Relaxed structures from a DFT study of the ligand transfer F* + SiCl4 → Cl* + SiFCl3, which hands Cl to a top Al atom (originally bonded to 5 F) on amorphous AlF3

They can include metastable forms and reference structures, such as a clean host or a free molecule. Learned potentials proposed many of the starting structures, and made any amorphous part.

A slab (Al26Cl4F78Si), relaxed in r2SCAN+rVV10 with the first 46 atoms held:
109
Lattice="11.8 0 0 0 11.8 0 0 0 27.5" pbc="T T F"
F 4.232 4.825 6
F 7.532 1.779 6.13
F 10.342 5.325 6.443
F 2.016 9.974 6.829
F 7.903 9.888 6.899
Al 4.697 4.267 7.444
F 6.122 3.341 7.53
Al 11.364 5.458 7.707
F 3.71 11.646 7.723
Al 7.35 1.844 7.753
F 1.009 4.67 7.779
F 11.747 7.155 7.963
F 8.115 0.281 8.149
F 3.412 3.431 8.271
Al 2.283 10.611 8.316
F 5.844 1.202 8.478
F 8.47 3.032 8.482
Al 7.776 10.323 8.475
F 5.192 5.487 8.572
F 8.336 5.902 8.649
F 10.634 9.55 8.709
F 6.002 10.549 8.81
F 1.229 0.101 8.916
F 10.462 4.67 9.047
F 7.917 8.578 9.028
F 1.334 9.37 9.172
Al 4.735 11.797 9.189
F 10.519 0.716 9.45
Al 11.653 8.364 9.37
F 3.644 1.397 9.634
Al 8.75 4.389 9.651
F 3.485 10.546 9.693
F 10.215 7.314 9.765
F 1.349 2.265 10.023
F 6.98 4.283 10.031
F 1.316 7.132 9.981
Al 8.42 7.184 9.966
Al 3.026 3.008 10.056
Al 0.193 0.911 10.196
F 8.186 10.702 10.195
F 4.612 3.821 10.345
F 2.213 4.594 10.252
F 6.625 6.798 10.317
F 7.722 1.379 10.414
Al 5.566 5.362 10.387
F 4.015 6.357 10.532
F 5.33 0.184 10.874
F 8.838 5.692 10.895
F 9.287 3.356 11.015
Al 2.308 6.215 11.139
F 11.454 8.993 11.115
F 0.514 11.394 11.335
Al 8.427 0.21 11.386
F 8.625 8.215 11.443
F 11.193 1.871 11.511
F 3.239 2.454 11.772
F 0.735 5.871 11.899
F 9.886 11.087 11.888
F 5.325 9.764 12.043
F 5.817 5.049 12.155
F 2.472 7.59 12.282
Al 11.392 10.177 12.44
F 3.062 5.154 12.493
F 7.114 11.574 12.494
F 3.445 11.671 12.541
F 8.936 1.44 12.613
Al 10.047 2.813 12.577
F 11.112 4.198 12.573
F 5.273 7.356 12.633
Al 5.293 11.478 12.591
F 10.206 6.656 12.785
F 7.613 6.558 12.892
F 1.349 1.712 13.019
F 1.109 9.502 13.072
Al 8.866 7.844 13.182
Al 3.157 1.522 13.298
F 4.989 1.289 13.413
Al 11.631 5.704 13.396
F 10.152 9.124 13.372
F 7.422 8.93 13.536
Al 6.059 6.067 13.633
Al 5.521 8.857 13.608
F 8.971 3.852 13.704
F 11.591 11.412 13.806
F 3.766 8.904 13.944
F 10.931 2.121 14.007
F 0.513 7.208 14.005
Al 2.064 8.22 14.004
F 3.23 3.128 14.166
F 1.21 4.727 14.184
Al 2.973 4.913 14.228
F 5.525 10.592 14.189
F 4.723 5.161 14.413
Al 0.53 1.061 14.479
F 2.816 6.629 14.625
F 2.402 0.718 14.723
F 7.115 5.128 14.718
F 10.672 5.283 14.835
F 8.893 6.987 14.828
F 5.891 7.512 14.81
Al 8.892 5.14 15.002
F 1.752 8.901 15.493
F 0.309 1.259 16.094
Cl 5.506 2.659 16.484
F 8.835 4.607 16.553
Cl 2.736 4.488 16.731
Si 4.598 4.064 17.592
Cl 5.644 5.77 17.65
Cl 4.175 3.387 19.432

A slab (Al26Cl4F78Si), relaxed in r2SCAN+rVV10 with the first 46 atoms held:
109
Lattice="11.8 0 0 0 11.8 0 0 0 27.5" pbc="T T F"
F 4.232 4.825 6
F 7.532 1.779 6.13
F 10.342 5.325 6.443
F 2.016 9.974 6.829
F 7.903 9.888 6.899
Al 4.697 4.267 7.444
F 6.122 3.341 7.53
Al 11.364 5.458 7.707
F 3.71 11.646 7.723
Al 7.35 1.844 7.753
F 1.009 4.67 7.779
F 11.747 7.155 7.963
F 8.115 0.281 8.149
F 3.412 3.431 8.271
Al 2.283 10.611 8.316
F 5.844 1.202 8.478
F 8.47 3.032 8.482
Al 7.776 10.323 8.475
F 5.192 5.487 8.572
F 8.336 5.902 8.649
F 10.634 9.55 8.709
F 6.002 10.549 8.81
F 1.229 0.101 8.916
F 10.462 4.67 9.047
F 7.917 8.578 9.028
F 1.334 9.37 9.172
Al 4.735 11.797 9.189
F 10.519 0.716 9.45
Al 11.653 8.364 9.37
F 3.644 1.397 9.634
Al 8.75 4.389 9.651
F 3.485 10.546 9.693
F 10.215 7.314 9.765
F 1.349 2.265 10.023
F 6.98 4.283 10.031
F 1.316 7.132 9.981
Al 8.42 7.184 9.966
Al 3.026 3.008 10.056
Al 0.193 0.911 10.196
F 8.186 10.702 10.195
F 4.612 3.821 10.345
F 2.213 4.594 10.252
F 6.625 6.798 10.317
F 7.722 1.379 10.414
Al 5.566 5.362 10.387
F 4.015 6.357 10.532
F 5.323 0.188 10.878
F 8.837 5.692 10.894
F 9.294 3.36 11.02
Al 2.309 6.214 11.137
F 11.448 8.981 11.108
F 0.51 11.385 11.32
Al 8.429 0.211 11.386
F 8.624 8.214 11.442
F 11.198 1.871 11.515
F 3.232 2.459 11.777
F 0.737 5.875 11.902
F 9.882 11.08 11.877
F 5.332 9.774 12.044
F 5.82 5.053 12.153
F 2.481 7.595 12.272
Al 11.388 10.171 12.422
F 3.049 5.159 12.504
F 7.115 11.585 12.496
F 8.952 1.438 12.616
Al 10.058 2.815 12.584
F 11.127 4.197 12.587
F 5.284 7.363 12.628
Al 5.294 11.487 12.599
F 3.444 11.673 12.565
F 10.208 6.657 12.781
F 7.62 6.555 12.895
F 1.348 1.672 13.012
F 1.12 9.508 13.035
Al 8.868 7.845 13.18
Al 3.155 1.532 13.308
F 4.985 1.301 13.417
Al 11.635 5.715 13.4
F 10.156 9.121 13.366
F 7.428 8.934 13.534
Al 6.061 6.071 13.634
Al 5.53 8.863 13.606
F 8.982 3.854 13.711
F 11.576 11.394 13.775
F 3.772 8.914 13.933
F 10.955 2.127 14.023
F 0.517 7.228 13.994
Al 2.071 8.24 13.979
F 3.218 3.14 14.176
F 1.209 4.752 14.22
Al 2.973 4.932 14.246
F 5.532 10.597 14.192
F 4.725 5.169 14.401
Al 0.525 1.02 14.477
F 2.817 6.654 14.628
F 7.116 5.136 14.729
F 2.394 0.752 14.753
F 10.673 5.301 14.835
F 8.898 6.997 14.829
F 5.892 7.517 14.808
Al 8.891 5.15 15.002
F 1.745 8.965 15.449
F 0.219 1.041 16.091
F 8.862 4.615 16.554
Cl 3.082 4.499 16.755
Cl 0.826 6.861 17.313
Cl 11.783 3.651 17.557
Si 1.381 5.032 17.885
Cl 2.038 4.999 19.785

A slab (Al26Cl4F78Si), relaxed in r2SCAN+rVV10 with the first 46 atoms held:
109
Lattice="11.8 0 0 0 11.8 0 0 0 27.5" pbc="T T F"
F 4.232 4.825 6
F 7.532 1.779 6.13
F 10.342 5.325 6.443
F 2.016 9.974 6.829
F 7.903 9.888 6.899
Al 4.697 4.267 7.444
F 6.122 3.341 7.53
Al 11.364 5.458 7.707
F 3.71 11.646 7.723
Al 7.35 1.844 7.753
F 1.009 4.67 7.779
F 11.747 7.155 7.963
F 8.115 0.281 8.149
F 3.412 3.431 8.271
Al 2.283 10.611 8.316
F 5.844 1.202 8.478
F 8.47 3.032 8.482
Al 7.776 10.323 8.475
F 5.192 5.487 8.572
F 8.336 5.902 8.649
F 10.634 9.55 8.709
F 6.002 10.549 8.81
F 1.229 0.101 8.916
F 10.462 4.67 9.047
F 7.917 8.578 9.028
F 1.334 9.37 9.172
Al 4.735 11.797 9.189
F 10.519 0.716 9.45
Al 11.653 8.364 9.37
F 3.644 1.397 9.634
Al 8.75 4.389 9.651
F 3.485 10.546 9.693
F 10.215 7.314 9.765
F 1.349 2.265 10.023
F 6.98 4.283 10.031
F 1.316 7.132 9.981
Al 8.42 7.184 9.966
Al 3.026 3.008 10.056
Al 0.193 0.911 10.196
F 8.186 10.702 10.195
F 4.612 3.821 10.345
F 2.213 4.594 10.252
F 6.625 6.798 10.317
F 7.722 1.379 10.414
Al 5.566 5.362 10.387
F 4.015 6.357 10.532
F 5.314 0.177 10.883
F 8.839 5.691 10.893
F 9.298 3.355 11.01
Al 2.308 6.22 11.118
F 11.465 8.986 11.112
F 0.521 11.386 11.326
Al 8.424 0.207 11.39
F 8.625 8.206 11.446
F 11.201 1.864 11.517
F 3.235 2.468 11.798
F 0.756 5.862 11.909
F 9.888 11.086 11.883
F 5.311 9.757 12.062
F 5.819 5.046 12.157
F 2.488 7.557 12.307
F 3.096 5.128 12.427
Al 11.395 10.17 12.439
F 7.103 11.576 12.49
F 8.937 1.444 12.604
Al 10.051 2.813 12.578
F 11.13 4.189 12.568
F 5.283 7.347 12.645
Al 5.283 11.474 12.607
F 3.431 11.675 12.563
F 10.222 6.651 12.779
F 7.622 6.544 12.897
F 1.349 1.736 13.05
F 1.109 9.475 13.085
Al 8.872 7.834 13.187
Al 3.149 1.524 13.328
F 4.974 1.293 13.43
Al 11.635 5.692 13.4
F 10.155 9.116 13.358
F 7.423 8.917 13.539
Al 6.073 6.056 13.648
Al 5.531 8.848 13.63
F 8.978 3.858 13.692
F 11.61 11.411 13.776
F 10.93 2.127 14.013
F 0.528 7.186 14.019
Al 2.069 8.199 14.023
F 3.77 8.867 13.97
Al 2.994 4.91 14.12
F 1.244 4.709 14.182
F 5.517 10.587 14.2
F 3.224 3.146 14.254
F 4.72 5.138 14.41
Al 0.509 1.052 14.495
F 2.384 0.726 14.75
F 7.122 5.118 14.735
F 2.814 6.564 14.67
F 10.689 5.264 14.832
F 8.913 6.971 14.824
F 5.896 7.489 14.821
Al 8.903 5.127 15.014
Cl 8.678 0.026 15.368
F 1.765 8.862 15.519
F 0.235 1.16 16.108
F 8.872 4.578 16.555
Cl 10.838 9.639 16.578
Si 9.1 10.596 16.934
Cl 7.594 9.242 17.074
Cl 9.211 11.679 18.625
